Relaxed structures: Ca3Ru4Ge4

One point defect at a time was put into Ca3Ru4Ge4: Ge-on-Ca antisite; Ru vacancy. The perfect cell has 44 atoms. Its lattice was held, and the atoms relaxed.

A neutral Ge-on-Ca antisite in Ca3Ru4Ge4 (I-43m), 44-atom cell, relaxed in r2SCAN:
{"group": "I-4m2", "cell": {"a": 10.69, "c": 15.118}, "sites": [["Ca", "2b", 0, 0, 0.5], ["Ca", "2c", 0, 0.5, 0.25], ["Ca", "2d", 0, 0.5, 0.75], ["Ca", "8g", 0.2291, 0.2291, 0], ["Ca", "8h", 0.2492, 0.2508, 0.25], ["Ge", "2a", 0, 0, 0], ["Ge", "8i", 0, 0.1861, 0.6657], ["Ge", "8i", 0, 0.1903, 0.1518], ["Ge", "8i", 0, 0.3069, 0.4085], ["Ge", "8i", 0, 0.3226, 0.9048], ["Ru", "8i", 0, 0.1283, 0.8294], ["Ru", "8i", 0, 0.1317, 0.3091], ["Ru", "8i", 0, 0.3632, 0.567], ["Ru", "8i", 0, 0.3743, 0.065]]}

A neutral Ge-on-Ca antisite in Ca3Ru4Ge4 (I-43m), 44-atom cell, relaxed in PBEsol:
{"group": "I-4m2", "cell": {"a": 10.642, "c": 15.05}, "sites": [["Ca", "2b", 0, 0, 0.5], ["Ca", "2c", 0, 0.5, 0.25], ["Ca", "2d", 0, 0.5, 0.75], ["Ca", "8g", 0.23, 0.23, 0], ["Ca", "8h", 0.2488, 0.2512, 0.25], ["Ge", "2a", 0, 0, 0], ["Ge", "8i", 0, 0.1875, 0.6653], ["Ge", "8i", 0, 0.1908, 0.1509], ["Ge", "8i", 0, 0.3057, 0.4079], ["Ge", "8i", 0, 0.3215, 0.904], ["Ru", "8i", 0, 0.1276, 0.8285], ["Ru", "8i", 0, 0.1307, 0.3085], ["Ru", "8i", 0, 0.3642, 0.5664], ["Ru", "8i", 0, 0.375, 0.0644]]}

A neutral Ru vacancy in Ca3Ru4Ge4 (I-43m), 44-atom cell, relaxed in r2SCAN:
{"group": "R3m", "cell": {"a": 10.69, "c": 26.185}, "sites": [["Ca", "9b", 0.0006, 0.5003, 0.0007], ["Ca", "9b", 0.0025, 0.5013, 0.5017], ["Ca", "9b", 0.0033, 0.5017, 0.2479], ["Ca", "9b", 0.0108, 0.5054, 0.7509], ["Ge", "3a", 0, 0, 0.1559], ["Ge", "3a", 0, 0, 0.4065], ["Ge", "3a", 0, 0, 0.6574], ["Ge", "3a", 0, 0, 0.9091], ["Ge", "9b", 0.206, 0.412, 0.6937], ["Ge", "9b", 0.2094, 0.4189, 0.1969], ["Ge", "9b", 0.2099, 0.4197, 0.9478], ["Ge", "9b", 0.2099, 0.4198, 0.4491], ["Ru", "3a", 0, 0, 0.3156], ["Ru", "3a", 0, 0, 0.5657], ["Ru", "3a", 0, 0, 0.8192], ["Ru", "9b", 0.0872, 0.1744, 0.227], ["Ru", "9b", 0.0875, 0.1751, 0.4772], ["Ru", "9b", 0.0887, 0.1774, 0.7292], ["Ru", "9b", 0.0887, 0.1775, 0.9797]]}

A neutral Ru vacancy in Ca3Ru4Ge4 (I-43m), 44-atom cell, relaxed in PBEsol:
{"group": "R3m", "cell": {"a": 10.642, "c": 26.067}, "sites": [["Ca", "9b", 0.0005, 0.5003, 0.0005], ["Ca", "9b", 0.002, 0.501, 0.5015], ["Ca", "9b", 0.0027, 0.5013, 0.248], ["Ca", "9b", 0.0089, 0.5045, 0.7508], ["Ge", "3a", 0, 0, 0.1541], ["Ge", "3a", 0, 0, 0.4059], ["Ge", "3a", 0, 0, 0.657], ["Ge", "3a", 0, 0, 0.9087], ["Ge", "9b", 0.2058, 0.4117, 0.6944], ["Ge", "9b", 0.2087, 0.4175, 0.1973], ["Ge", "9b", 0.2091, 0.4182, 0.9478], ["Ge", "9b", 0.2092, 0.4184, 0.4494], ["Ru", "3a", 0, 0, 0.3149], ["Ru", "3a", 0, 0, 0.5653], ["Ru", "3a", 0, 0, 0.8187], ["Ru", "9b", 0.0864, 0.1728, 0.2267], ["Ru", "9b", 0.0868, 0.1737, 0.4775], ["Ru", "9b", 0.088, 0.176, 0.7296], ["Ru", "9b", 0.0881, 0.1763, 0.98]]}
